Relaxed structures from a DFT study of these cases:
- dicobalt hexacarbonyl tert-butylacetylene adsorbed on amorphous SiO2 with 4.1 OH per nm²
- the reaction O-H* + CCTBA → O-Co2(CO)6(C6H10·H)* (CCTBA = dicobalt hexacarbonyl tert-butylacetylene) on amorphous SiO2 with 4.1 OH per nm²
- the reaction CCTBA → Co2(CO)5(C6H10)* + CO (CCTBA = dicobalt hexacarbonyl tert-butylacetylene) on amorphous SiO2 with 4.1 OH per nm²

They can include metastable forms and reference structures, such as a clean host or a free molecule. Learned potentials proposed many of the starting structures, and made any amorphous part.

A slab (C12Co2H22O66Si29), relaxed in r2SCAN+rVV10 with the first 34 atoms held:
131
Lattice="12.0481 0 0 -0.1842 12.0409 0 0 0 32.5" pbc="T T F"
H 6.495 8.504 6
H 1.397 2.37 6.221
H 5.891 4.253 6.189
H 11.44 11.547 6.236
O 0.269 11.59 6.618
O 0.771 2.226 6.933
O 8.161 3.645 7.092
H 10.634 4.226 7.212
Si 6.606 3.958 7.436
Si 6.571 8.685 7.449
Si 0.771 0.764 7.654
O 7.192 10.182 7.744
H 2.94 4.14 7.884
Si 9.444 3.98 8.027
O 5.941 2.668 8.148
O 7.549 7.546 8.092
O 5.076 8.57 8.086
O 2.237 0.405 8.21
O 6.488 5.182 8.481
O 9.145 0.083 8.704
O 11.695 0.874 8.784
O 9.067 5.368 8.81
O 3.884 10.753 8.875
O 9.703 2.679 8.951
Si 7.654 6.183 8.968
Si 7.948 10.878 9
Si 3.326 0.06 9.346
Si 10.2 1.178 9.301
Si 4.285 9.267 9.312
O 8.806 9.659 9.647
O 2.968 8.441 9.835
O 6.863 11.426 10.101
O 5.329 9.28 10.562
O 2.308 11.819 10.685
Si 3.008 4.294 9.331
O 3.003 5.89 9.468
O 4.472 1.163 9.661
Si 5.365 2.516 9.669
O 4.377 3.744 9.989
O 1.794 3.598 10.153
O 7.321 6.42 10.536
Si 2.85 7.023 10.577
O 6.535 2.628 10.801
O 10.361 1.098 10.902
Si 9.202 9.473 11.212
O 1.411 6.8 11.298
O 10.693 9.993 11.477
O 11.741 3.272 11.593
O 4.135 7.031 11.58
Si 1.309 3.313 11.676
O 9.004 7.959 11.713
Si 7.113 11.491 11.705
O 9.053 3.179 11.779
Si 10.458 2.352 11.934
Si 4.965 8.402 11.912
O 7.97 0.864 12.029
Si 7.616 2.438 12
Si 7.658 7.083 11.963
Si 2.019 0.288 12.141
O 8.184 10.36 12.1
O 1.979 1.921 12.204
O 0.341 11.795 12.379
O 6.411 7.997 12.493
O 1.73 4.58 12.639
O 5.876 11.328 12.735
Si 1.202 6.121 12.762
Si 11.43 10.577 12.791
O 3.976 9.262 12.852
O 7.946 6.047 13.165
O 0.251 9.318 13.326
O 2.783 11.637 13.266
O 10.706 1.801 13.421
O 11.747 6.126 13.388
O 7.125 2.764 13.506
O 1.985 7.18 13.735
O 10.345 11.197 13.843
Si 3.387 10.292 13.953
Si 1.189 8.482 14.347
O 4.896 5.147 14.448
Si 5.963 11.293 14.387
Si 10.291 0.653 14.483
H 8.036 10.451 14.553
Si 8.27 6.468 14.711
O 9.732 7.191 14.718
O 8.738 0.952 14.819
Si 7.38 1.867 14.863
Si 11.225 6.631 14.86
O 2.294 9.52 14.88
O 7.144 10.282 14.877
O 4.586 10.68 14.944
O 6.216 0.749 14.953
O 1.168 2.705 14.966
H 7.075 8.358 15.123
C 4.21 4.769 15.277
O 7.161 7.422 15.365
O 0.166 7.809 15.421
C 1.964 3.27 15.559
O 8.397 5.125 15.627
O 11.21 0.644 15.801
O 11.172 5.399 15.927
H 7.585 3.729 16.018
H 9.283 4.998 16.003
O 7.287 2.806 16.152
H 11.212 1.387 16.409
H 4.88 7.266 16.377
Co 3.145 4.175 16.543
H 11.946 5.216 16.479
H 1.614 6.55 16.544
C 2.167 5.768 17.041
H 3.713 8.281 17.248
C 4.177 2.904 17.276
C 4.603 7.658 17.355
H 6.02 5.327 17.637
H 5.427 8.288 17.697
O 4.767 2.078 17.79
C 3.265 5.662 17.805
O 11.697 2.69 17.881
C 0.484 3.439 18.131
C 4.36 6.525 18.364
Co 1.78 4.567 18.536
C 5.641 5.72 18.582
H 6.412 6.36 19.015
H 5.471 4.882 19.261
C 0.876 5.731 19.489
H 2.977 7.707 19.568
C 3.899 7.136 19.695
C 2.75 3.752 19.793
O 0.272 6.488 20.094
H 4.67 7.815 20.064
H 3.731 6.366 20.45
O 3.372 3.262 20.614

A slab (C12Co2H22O66Si29), relaxed in r2SCAN+rVV10 with the first 34 atoms held:
131
Lattice="12.0481 0 0 -0.1842 12.0409 0 0 0 32.5" pbc="T T F"
H 6.495 8.504 6
H 1.397 2.37 6.221
H 5.891 4.253 6.189
H 11.44 11.547 6.236
O 0.269 11.59 6.618
O 0.771 2.226 6.933
O 8.161 3.645 7.092
H 10.634 4.226 7.212
Si 6.606 3.958 7.436
Si 6.571 8.685 7.449
Si 0.771 0.764 7.654
O 7.192 10.182 7.744
H 2.94 4.14 7.884
Si 9.444 3.98 8.027
O 5.941 2.668 8.148
O 7.549 7.546 8.092
O 5.076 8.57 8.086
O 2.237 0.405 8.21
O 6.488 5.182 8.481
O 9.145 0.083 8.704
O 11.695 0.874 8.784
O 9.067 5.368 8.81
O 3.884 10.753 8.875
O 9.703 2.679 8.951
Si 7.654 6.183 8.968
Si 7.948 10.878 9
Si 3.326 0.06 9.346
Si 10.2 1.178 9.301
Si 4.285 9.267 9.312
O 8.806 9.659 9.647
O 2.968 8.441 9.835
O 6.863 11.426 10.101
O 5.329 9.28 10.562
O 2.308 11.819 10.685
Si 3.019 4.298 9.33
O 3.019 5.894 9.455
O 4.472 1.164 9.661
Si 5.365 2.515 9.669
O 4.389 3.749 9.988
O 1.814 3.595 10.16
O 7.314 6.417 10.532
Si 2.852 7.019 10.572
O 6.528 2.613 10.815
O 10.344 1.091 10.903
Si 9.199 9.463 11.212
O 1.41 6.779 11.274
O 11.735 3.271 11.545
O 10.687 9.983 11.491
O 4.136 7.029 11.576
Si 1.303 3.313 11.674
O 8.998 7.952 11.707
Si 7.109 11.485 11.703
O 9.046 3.18 11.76
Si 10.457 2.364 11.909
Si 4.965 8.397 11.912
Si 7.619 2.436 12.001
Si 7.655 7.072 11.963
Si 2.003 0.279 12.14
O 7.958 0.857 12.067
O 8.182 10.357 12.102
O 1.95 1.913 12.219
O 0.322 11.789 12.367
O 6.412 7.993 12.491
O 1.689 4.573 12.652
Si 1.171 6.125 12.746
O 5.862 11.313 12.718
Si 11.426 10.567 12.803
O 3.983 9.253 12.865
O 7.946 6.027 13.15
O 11.71 6.163 13.34
O 2.752 11.609 13.263
O 10.712 1.832 13.404
O 0.24 9.324 13.363
O 7.169 2.768 13.529
O 1.969 7.177 13.711
O 10.34 11.213 13.848
Si 3.363 10.27 13.961
O 5.016 5.028 14.135
Si 1.168 8.45 14.373
H 7.988 10.314 14.405
Si 5.953 11.25 14.366
Si 10.347 0.677 14.471
Si 8.261 6.428 14.711
O 9.698 7.2 14.719
Si 7.419 1.825 14.835
Si 11.185 6.593 14.848
O 7.131 10.236 14.843
O 6.272 0.707 14.94
O 8.812 0.995 14.899
O 2.286 9.489 14.892
O 4.559 10.709 14.938
H 3.523 2.657 15.019
H 1.765 2.857 15.062
C 4.724 5.212 15.226
H 7.036 8.292 15.162
H 2.493 1.28 15.432
O 7.113 7.346 15.358
O 0.149 7.752 15.421
C 2.611 2.361 15.544
O 8.51 5.108 15.603
O 11.346 0.707 15.734
H 7.873 4.393 15.78
O 11.232 5.316 15.839
H 1.655 5.694 15.845
H 10.34 4.975 16.023
O 7.263 2.86 16.08
H 11.564 1.534 16.17
C 2.332 5.341 16.6
Co 4.24 5.535 16.876
C 4.556 7.292 16.88
O 4.746 8.417 16.907
H 7.247 2.55 16.989
C 2.682 2.725 17.034
C 2.816 4.216 17.147
H 4.779 2.22 17.155
H 0.532 2.871 17.313
H 1.209 1.23 17.558
H 3.696 0.917 17.652
C 3.854 1.997 17.688
C 1.375 2.298 17.716
C 5.551 4.829 17.845
O 6.387 4.35 18.465
Co 2.418 5.583 18.511
H 3.97 2.295 18.732
C 2.252 7.353 18.684
H 1.412 2.483 18.79
O 2.109 8.483 18.762
C 0.764 5.182 18.919
O 11.725 4.947 19.183
C 3.306 4.955 19.922
O 3.885 4.523 20.807

A slab (C12Co2H22O66Si29), relaxed in r2SCAN+rVV10 with the first 34 atoms held:
131
Lattice="12.0481 0 0 -0.1842 12.0409 0 0 0 32.5" pbc="T T F"
H 6.495 8.504 6
H 1.397 2.37 6.221
H 5.891 4.253 6.189
H 11.44 11.547 6.236
O 0.269 11.59 6.618
O 0.771 2.226 6.933
O 8.161 3.645 7.092
H 10.634 4.226 7.212
Si 6.606 3.958 7.436
Si 6.571 8.685 7.449
Si 0.771 0.764 7.654
O 7.192 10.182 7.744
H 2.94 4.14 7.884
Si 9.444 3.98 8.027
O 5.941 2.668 8.148
O 7.549 7.546 8.092
O 5.076 8.57 8.086
O 2.237 0.405 8.21
O 6.488 5.182 8.481
O 9.145 0.083 8.704
O 11.695 0.874 8.784
O 9.067 5.368 8.81
O 3.884 10.753 8.875
O 9.703 2.679 8.951
Si 7.654 6.183 8.968
Si 7.948 10.878 9
Si 3.326 0.06 9.346
Si 10.2 1.178 9.301
Si 4.285 9.267 9.312
O 8.806 9.659 9.647
O 2.968 8.441 9.835
O 6.863 11.426 10.101
O 5.329 9.28 10.562
O 2.308 11.819 10.685
Si 3.02 4.298 9.327
O 3.02 5.894 9.457
O 4.47 1.165 9.659
Si 5.365 2.515 9.67
O 4.386 3.749 9.988
O 1.807 3.596 10.144
O 7.323 6.41 10.541
Si 2.846 7.02 10.57
O 6.527 2.623 10.809
O 10.363 1.106 10.899
Si 9.188 9.471 11.218
O 1.397 6.771 11.266
O 11.719 3.318 11.528
O 10.673 9.987 11.518
O 4.121 7.035 11.586
Si 1.287 3.316 11.652
O 8.993 7.957 11.714
Si 7.111 11.502 11.705
O 9.041 3.197 11.75
Si 10.454 2.388 11.894
Si 4.958 8.403 11.911
O 7.985 0.868 12.018
Si 7.618 2.439 11.998
Si 7.651 7.079 11.971
Si 1.998 0.278 12.136
O 8.169 10.36 12.104
O 1.895 1.907 12.199
O 0.332 11.759 12.367
O 6.4 7.992 12.491
O 1.708 4.565 12.638
Si 1.184 6.114 12.74
O 5.873 11.364 12.739
Si 11.422 10.564 12.828
O 3.987 9.278 12.852
O 7.935 6.07 13.198
O 2.757 11.633 13.27
O 10.733 1.851 13.38
O 11.741 6.102 13.387
O 0.216 9.302 13.388
O 7.165 2.759 13.517
O 1.976 7.184 13.686
O 4.209 2.381 13.767
O 10.382 11.235 13.899
Si 3.378 10.293 13.955
H 3.823 5.43 14.388
Si 1.189 8.452 14.37
Si 5.965 11.305 14.389
Si 10.337 0.727 14.462
H 8.041 10.493 14.562
Si 8.272 6.517 14.739
O 9.753 7.199 14.734
O 8.775 0.934 14.804
C 3.838 2.356 14.848
Si 7.432 1.865 14.871
H 5.293 4.61 14.938
H 5.211 6.375 14.95
Si 11.229 6.59 14.872
O 2.304 9.494 14.873
O 7.147 10.284 14.859
O 4.576 10.715 14.94
O 6.274 0.742 14.995
C 4.636 5.464 15.115
H 7.139 8.461 15.126
H 1.344 4.023 15.229
O 7.199 7.523 15.375
O 0.201 7.733 15.443
O 11.292 1.036 15.72
O 8.348 5.184 15.672
O 11.091 5.334 15.897
H 7.608 3.747 16.017
H 9.245 5.016 16.01
C 1.982 3.871 16.089
O 7.367 2.806 16.156
H 11.85 4.861 16.264
H 2.482 6.883 16.269
H 11.229 0.539 16.537
C 2.28 0.871 16.493
Co 3.188 2.406 16.471
C 4.104 5.457 16.56
H 4.058 7.618 16.615
O 1.569 11.899 16.564
C 3.104 4.347 16.664
C 3.394 6.786 16.856
H 5.785 4.344 17.373
H 5.979 6.101 17.402
C 4.586 1.944 17.501
C 5.264 5.288 17.538
H 3.128 6.858 17.912
Co 1.818 3.725 18.02
O 5.429 1.6 18.184
C 0.521 2.534 18.298
O 11.766 1.748 18.509
C 1.019 5.216 18.489
H 4.91 5.313 18.571
O 0.491 6.17 18.831
C 2.891 3.528 19.425
O 3.585 3.4 20.322

A slab (C12Co2H22O66Si29), relaxed in r2SCAN+rVV10 with the first 34 atoms held:
131
Lattice="12.0481 0 0 -0.1842 12.0409 0 0 0 32.5" pbc="T T F"
H 6.495 8.504 6
H 1.397 2.37 6.221
H 5.891 4.253 6.189
H 11.44 11.547 6.236
O 0.269 11.59 6.618
O 0.771 2.226 6.933
O 8.161 3.645 7.092
H 10.634 4.226 7.212
Si 6.606 3.958 7.436
Si 6.571 8.685 7.449
Si 0.771 0.764 7.654
O 7.192 10.182 7.744
H 2.94 4.14 7.884
Si 9.444 3.98 8.027
O 5.941 2.668 8.148
O 7.549 7.546 8.092
O 5.076 8.57 8.086
O 2.237 0.405 8.21
O 6.488 5.182 8.481
O 9.145 0.083 8.704
O 11.695 0.874 8.784
O 9.067 5.368 8.81
O 3.884 10.753 8.875
O 9.703 2.679 8.951
Si 7.654 6.183 8.968
Si 7.948 10.878 9
Si 3.326 0.06 9.346
Si 10.2 1.178 9.301
Si 4.285 9.267 9.312
O 8.806 9.659 9.647
O 2.968 8.441 9.835
O 6.863 11.426 10.101
O 5.329 9.28 10.562
O 2.308 11.819 10.685
Si 3.017 4.301 9.328
O 3.022 5.897 9.46
O 4.471 1.165 9.66
Si 5.363 2.517 9.669
O 4.384 3.75 9.986
O 1.807 3.602 10.15
O 7.328 6.399 10.546
Si 2.843 7.021 10.573
O 6.526 2.635 10.808
O 10.362 1.1 10.898
Si 9.183 9.472 11.221
O 1.395 6.778 11.266
O 11.72 3.306 11.526
O 10.671 9.981 11.514
O 4.116 7.04 11.593
O 9.051 3.202 11.736
Si 1.286 3.318 11.658
O 8.989 7.957 11.719
Si 7.111 11.507 11.705
Si 10.455 2.38 11.894
Si 4.954 8.408 11.912
O 7.99 0.876 11.997
Si 7.628 2.445 11.983
Si 7.647 7.079 11.972
Si 1.993 0.283 12.132
O 8.164 10.362 12.105
O 1.903 1.911 12.2
O 0.32 11.777 12.336
O 6.398 7.996 12.482
O 1.682 4.57 12.645
Si 1.158 6.118 12.736
O 5.872 11.397 12.745
Si 11.446 10.556 12.807
O 3.998 9.288 12.861
O 7.914 6.092 13.229
O 11.696 6.154 13.336
O 0.275 9.31 13.337
O 2.732 11.624 13.273
O 10.719 1.843 13.383
O 7.203 2.763 13.513
O 4.219 2.463 13.748
O 1.964 7.157 13.703
O 10.432 11.208 13.913
Si 3.366 10.292 13.962
Si 1.185 8.44 14.363
Si 5.943 11.357 14.395
Si 10.359 0.698 14.456
H 3.705 5.453 14.516
O 8.775 0.842 14.75
H 8.032 10.667 14.727
Si 7.489 1.85 14.848
C 3.879 2.391 14.838
Si 8.186 6.632 14.751
Si 11.187 6.589 14.839
O 9.703 7.204 14.766
O 2.314 9.465 14.882
O 7.133 10.355 14.888
O 4.558 10.755 14.94
O 6.274 0.793 15.004
H 5.227 4.696 15.006
H 5.053 6.457 15.066
H 7.135 8.653 15.095
C 4.532 5.511 15.223
O 7.144 7.702 15.32
O 0.144 7.757 15.405
H 1.177 3.926 15.599
O 11.269 1.039 15.736
O 11.237 5.27 15.773
O 8.086 5.383 15.816
H 7.834 3.731 15.931
O 7.58 2.807 16.123
C 1.987 3.743 16.288
H 10.477 5.073 16.328
C 2.374 0.807 16.43
H 2.305 6.737 16.44
O 1.611 11.86 16.426
H 11.379 0.43 16.469
Co 3.289 2.327 16.482
H 7.445 5.575 16.514
C 4.033 5.435 16.676
C 3.12 4.252 16.801
H 3.822 7.589 16.792
C 3.23 6.699 17.016
H 5.826 4.442 17.403
C 4.719 1.877 17.46
H 5.848 6.235 17.51
C 5.232 5.334 17.619
O 5.589 1.564 18.128
H 2.968 6.719 18.076
Co 1.991 3.478 18.211
C 0.801 2.185 18.475
O 0.036 1.346 18.624
C 0.982 4.847 18.627
H 4.919 5.285 18.662
O 0.289 5.72 18.884
C 3.127 3.398 19.584
O 3.858 3.351 20.461

A slab (C12Co2H22O66Si29), relaxed in r2SCAN+rVV10 with the first 34 atoms held:
131
Lattice="12.0481 0 0 -0.1842 12.0409 0 0 0 32.5" pbc="T T F"
H 6.495 8.504 6
H 1.397 2.37 6.221
H 5.891 4.253 6.189
H 11.44 11.547 6.236
O 0.269 11.59 6.618
O 0.771 2.226 6.933
O 8.161 3.645 7.092
H 10.634 4.226 7.212
Si 6.606 3.958 7.436
Si 6.571 8.685 7.449
Si 0.771 0.764 7.654
O 7.192 10.182 7.744
H 2.94 4.14 7.884
Si 9.444 3.98 8.027
O 5.941 2.668 8.148
O 7.549 7.546 8.092
O 5.076 8.57 8.086
O 2.237 0.405 8.21
O 6.488 5.182 8.481
O 9.145 0.083 8.704
O 11.695 0.874 8.784
O 9.067 5.368 8.81
O 3.884 10.753 8.875
O 9.703 2.679 8.951
Si 7.654 6.183 8.968
Si 7.948 10.878 9
Si 3.326 0.06 9.346
Si 10.2 1.178 9.301
Si 4.285 9.267 9.312
O 8.806 9.659 9.647
O 2.968 8.441 9.835
O 6.863 11.426 10.101
O 5.329 9.28 10.562
O 2.308 11.819 10.685
Si 3.01 4.299 9.334
O 3 5.895 9.472
O 4.47 1.166 9.662
Si 5.364 2.518 9.669
O 4.383 3.751 9.985
O 1.807 3.601 10.17
O 7.314 6.418 10.533
Si 2.85 7.025 10.585
O 6.529 2.634 10.807
O 10.36 1.094 10.9
Si 9.201 9.467 11.212
O 1.418 6.797 11.315
O 10.697 9.972 11.478
O 11.734 3.274 11.568
O 4.137 7.036 11.585
Si 1.301 3.316 11.685
O 8.998 7.954 11.71
Si 7.12 11.493 11.705
O 9.054 3.185 11.771
Si 10.457 2.356 11.918
Si 4.965 8.406 11.915
O 7.982 0.868 12.004
Si 7.62 2.438 11.994
Si 7.65 7.081 11.961
Si 2.014 0.288 12.138
O 8.194 10.366 12.102
O 1.959 1.92 12.227
O 0.336 11.791 12.349
O 6.413 8.007 12.49
O 1.684 4.572 12.671
O 5.888 11.349 12.747
Si 1.179 6.123 12.777
Si 11.464 10.55 12.775
O 3.981 9.268 12.859
O 7.921 6.04 13.162
O 0.311 9.307 13.29
O 2.764 11.628 13.268
O 10.717 1.801 13.404
O 11.706 6.169 13.362
O 7.154 2.739 13.515
O 1.974 7.151 13.77
O 10.413 11.167 13.865
Si 3.378 10.29 13.96
Si 10.325 0.631 14.448
Si 1.193 8.467 14.366
Si 5.962 11.296 14.398
H 8.023 10.44 14.612
O 4.915 4.876 14.669
Si 8.226 6.479 14.709
O 9.677 7.231 14.697
O 8.756 0.849 14.756
Si 7.445 1.825 14.848
Si 11.176 6.671 14.835
O 2.299 9.509 14.896
O 7.118 10.259 14.891
O 4.572 10.709 14.944
O 6.246 0.747 14.991
H 7.006 8.34 15.149
H 3.674 2.032 15.311
H 2.044 1.348 15.426
O 7.083 7.395 15.356
O 0.117 7.84 15.407
H 2.279 3.1 15.551
O 8.389 5.141 15.629
O 11.244 0.728 15.774
C 2.707 2.128 15.809
C 4.605 4.886 15.77
O 11.133 5.414 15.877
H 7.704 3.706 15.983
H 9.289 5.046 15.989
O 7.511 2.755 16.145
H 11.217 1.538 16.289
H 11.815 5.416 16.563
H 4.44 0.49 17.173
H 2.624 11.846 17.213
C 2.849 1.966 17.331
Co 4.163 4.911 17.469
C 2.506 5.497 17.456
O 1.4 5.823 17.459
C 3.453 0.585 17.627
H 0.84 1.258 17.632
H 6.075 2.898 17.751
H 0.994 3.028 17.758
C 3.79 3.012 17.856
C 1.473 2.072 17.988
C 5.095 3.275 17.994
C 5.228 6.257 17.975
O 5.892 7.114 18.326
H 3.542 0.412 18.7
H 1.55 1.986 19.073
Co 4.179 3.762 19.633
C 2.614 4.378 20.215
C 5.474 4.673 20.467
C 4.27 2.279 20.555
O 1.6 4.77 20.566
O 6.328 5.224 20.986
O 4.331 1.32 21.173

A slab (C12Co2H22O66Si29), relaxed in r2SCAN+rVV10 with the first 34 atoms held:
131
Lattice="12.0481 0 0 -0.1842 12.0409 0 0 0 32.5" pbc="T T F"
H 6.495 8.504 6
H 1.397 2.37 6.221
H 5.891 4.253 6.189
H 11.44 11.547 6.236
O 0.269 11.59 6.618
O 0.771 2.226 6.933
O 8.161 3.645 7.092
H 10.634 4.226 7.212
Si 6.606 3.958 7.436
Si 6.571 8.685 7.449
Si 0.771 0.764 7.654
O 7.192 10.182 7.744
H 2.94 4.14 7.884
Si 9.444 3.98 8.027
O 5.941 2.668 8.148
O 7.549 7.546 8.092
O 5.076 8.57 8.086
O 2.237 0.405 8.21
O 6.488 5.182 8.481
O 9.145 0.083 8.704
O 11.695 0.874 8.784
O 9.067 5.368 8.81
O 3.884 10.753 8.875
O 9.703 2.679 8.951
Si 7.654 6.183 8.968
Si 7.948 10.878 9
Si 3.326 0.06 9.346
Si 10.2 1.178 9.301
Si 4.285 9.267 9.312
O 8.806 9.659 9.647
O 2.968 8.441 9.835
O 6.863 11.426 10.101
O 5.329 9.28 10.562
O 2.308 11.819 10.685
Si 3.016 4.3 9.333
O 3.014 5.896 9.46
O 4.472 1.164 9.663
Si 5.365 2.516 9.671
O 4.386 3.749 9.987
O 1.81 3.604 10.169
O 7.313 6.426 10.529
Si 2.854 7.021 10.578
O 6.528 2.621 10.818
O 10.344 1.086 10.902
Si 9.199 9.468 11.212
O 1.417 6.785 11.293
O 10.684 10.003 11.479
O 11.736 3.26 11.561
O 4.141 7.03 11.578
Si 1.303 3.319 11.684
O 9.001 7.957 11.71
Si 7.107 11.482 11.704
O 9.052 3.17 11.774
Si 10.46 2.347 11.921
Si 4.966 8.4 11.914
Si 7.618 2.434 12.005
Si 7.656 7.076 11.962
Si 2.014 0.289 12.137
O 7.952 0.856 12.06
O 8.186 10.36 12.107
O 1.961 1.921 12.225
O 0.336 11.796 12.369
O 6.414 7.999 12.495
O 1.681 4.575 12.668
O 5.862 11.303 12.721
Si 1.173 6.13 12.766
Si 11.445 10.563 12.786
O 3.977 9.251 12.866
O 7.936 6.018 13.138
O 0.26 9.305 13.305
O 2.77 11.623 13.253
O 10.718 1.797 13.409
O 11.71 6.177 13.352
O 7.174 2.756 13.537
O 1.974 7.176 13.736
O 4.789 4.527 13.841
O 10.402 11.197 13.881
Si 3.36 10.277 13.955
Si 1.163 8.459 14.363
H 7.968 10.277 14.419
Si 5.946 11.241 14.369
Si 10.34 0.661 14.492
Si 8.26 6.393 14.704
O 9.676 7.203 14.708
Si 7.424 1.801 14.833
O 6.259 0.7 14.939
O 8.792 0.934 14.87
C 4.533 4.757 14.932
Si 11.175 6.623 14.855
O 2.252 9.532 14.877
O 7.11 10.215 14.855
O 4.549 10.708 14.941
H 3.633 1.99 15.169
H 6.973 8.202 15.185
H 1.866 2.011 15.266
O 7.09 7.262 15.382
O 0.121 7.803 15.41
H 1.451 4.854 15.616
O 8.55 5.059 15.558
H 2.79 0.592 15.831
C 2.778 1.684 15.775
H 7.916 4.348 15.765
O 11.168 0.855 15.861
O 11.239 5.372 15.871
H 0.012 0.516 15.952
H 10.37 4.961 16.014
O 7.31 2.823 16.091
O 4.383 8.075 16.309
C 2.201 4.732 16.379
C 4.25 6.944 16.386
Co 4.075 5.185 16.567
H 7.416 2.508 16.992
C 2.817 3.765 17.079
C 2.851 2.269 17.193
H 4.998 2.032 17.285
H 0.699 2.168 17.544
C 5.465 4.768 17.598
C 4.122 1.778 17.884
H 1.598 0.707 18.007
H 4.092 0.693 17.999
C 1.625 1.8 17.989
Co 2.286 5.268 18.234
C 1.98 7.028 18.214
O 1.774 8.151 18.197
O 6.348 4.511 18.28
C 0.668 4.783 18.696
H 4.229 2.228 18.873
H 1.672 2.15 19.021
O 11.651 4.486 18.984
C 3.23 4.918 19.704
O 3.849 4.668 20.632

A slab (C12Co2H22O66Si29), relaxed in r2SCAN+rVV10 with the first 34 atoms held:
131
Lattice="12.0481 0 0 -0.1842 12.0409 0 0 0 32.5" pbc="T T F"
H 6.495 8.504 6
H 1.397 2.37 6.221
H 5.891 4.253 6.189
H 11.44 11.547 6.236
O 0.269 11.59 6.618
O 0.771 2.226 6.933
O 8.161 3.645 7.092
H 10.634 4.226 7.212
Si 6.606 3.958 7.436
Si 6.571 8.685 7.449
Si 0.771 0.764 7.654
O 7.192 10.182 7.744
H 2.94 4.14 7.884
Si 9.444 3.98 8.027
O 5.941 2.668 8.148
O 7.549 7.546 8.092
O 5.076 8.57 8.086
O 2.237 0.405 8.21
O 6.488 5.182 8.481
O 9.145 0.083 8.704
O 11.695 0.874 8.784
O 9.067 5.368 8.81
O 3.884 10.753 8.875
O 9.703 2.679 8.951
Si 7.654 6.183 8.968
Si 7.948 10.878 9.001
Si 3.326 0.06 9.347
Si 10.2 1.178 9.301
Si 4.285 9.267 9.312
O 8.806 9.659 9.647
O 2.968 8.441 9.835
O 6.863 11.426 10.101
O 5.329 9.28 10.562
O 2.308 11.819 10.685
Si 3.021 4.296 9.331
O 3.02 5.892 9.461
O 4.47 1.164 9.661
Si 5.365 2.512 9.664
O 4.39 3.746 9.992
O 1.815 3.592 10.158
O 7.317 6.422 10.532
Si 2.851 7.02 10.574
O 6.544 2.607 10.782
O 10.36 1.102 10.902
Si 9.193 9.471 11.218
O 1.407 6.781 11.276
O 10.668 10.015 11.518
O 11.741 3.285 11.554
O 4.135 7.029 11.58
Si 1.308 3.316 11.674
O 9.003 7.956 11.711
Si 7.109 11.493 11.703
O 9.048 3.184 11.766
Si 10.461 2.373 11.913
Si 4.969 8.398 11.913
O 7.98 0.858 12.042
Si 7.619 2.432 11.983
Si 7.662 7.072 11.965
Si 2.009 0.28 12.142
O 8.163 10.35 12.106
O 1.958 1.918 12.224
O 0.332 11.791 12.388
O 6.412 7.985 12.497
O 1.715 4.579 12.646
O 5.862 11.343 12.724
Si 1.177 6.128 12.751
Si 11.41 10.593 12.832
O 3.989 9.255 12.863
O 7.946 6.016 13.145
O 2.775 11.616 13.253
O 10.725 1.845 13.407
O 11.726 6.141 13.361
O 0.203 9.332 13.391
O 7.092 2.774 13.471
O 1.97 7.194 13.706
O 10.343 11.261 13.887
Si 3.374 10.275 13.958
Si 1.162 8.461 14.376
Si 5.956 11.292 14.372
Si 10.289 0.729 14.489
H 8.008 10.382 14.462
Si 8.295 6.367 14.713
O 9.715 7.169 14.72
H 3.303 1.838 14.767
O 6.234 0.749 14.945
O 8.754 1.074 14.863
Si 7.35 1.923 14.858
Si 11.21 6.578 14.873
O 2.275 9.515 14.879
O 7.135 10.284 14.863
O 4.574 10.701 14.941
H 3.916 4.661 14.952
H 2.012 3.934 15.135
H 7.037 8.206 15.138
H 5.702 4.32 15.181
O 7.145 7.278 15.389
O 0.166 7.747 15.436
C 4.704 4.265 15.589
O 8.541 5.034 15.572
H 1.998 1.112 15.724
H 7.929 4.251 15.746
O 11.23 0.8 15.806
C 3.003 1.541 15.773
O 11.241 5.318 15.881
O 4.268 7.446 15.876
H 10.344 4.96 16.008
H 3.689 0.767 16.114
O 7.202 2.954 16.056
C 1.899 3.72 16.198
H 0.923 3.251 16.32
H 11.103 1.545 16.397
C 4.55 6.538 16.504
C 4.368 3.396 16.624
C 2.984 2.76 16.715
H 1.877 4.661 16.75
Co 4.892 5.165 17.536
Co 5.978 2.928 17.667
C 5.646 1.195 17.784
O 5.47 0.087 17.971
C 6.488 5.762 18.013
H 1.629 1.774 18.055
C 2.581 2.305 18.116
O 7.481 6.178 18.395
C 7.607 2.895 18.472
H 3.301 1.615 18.558
C 3.544 5.528 18.641
H 2.445 3.145 18.797
O 8.667 2.862 18.873
C 5.176 3.555 19.101
O 2.724 5.877 19.354
O 4.884 3.559 20.219
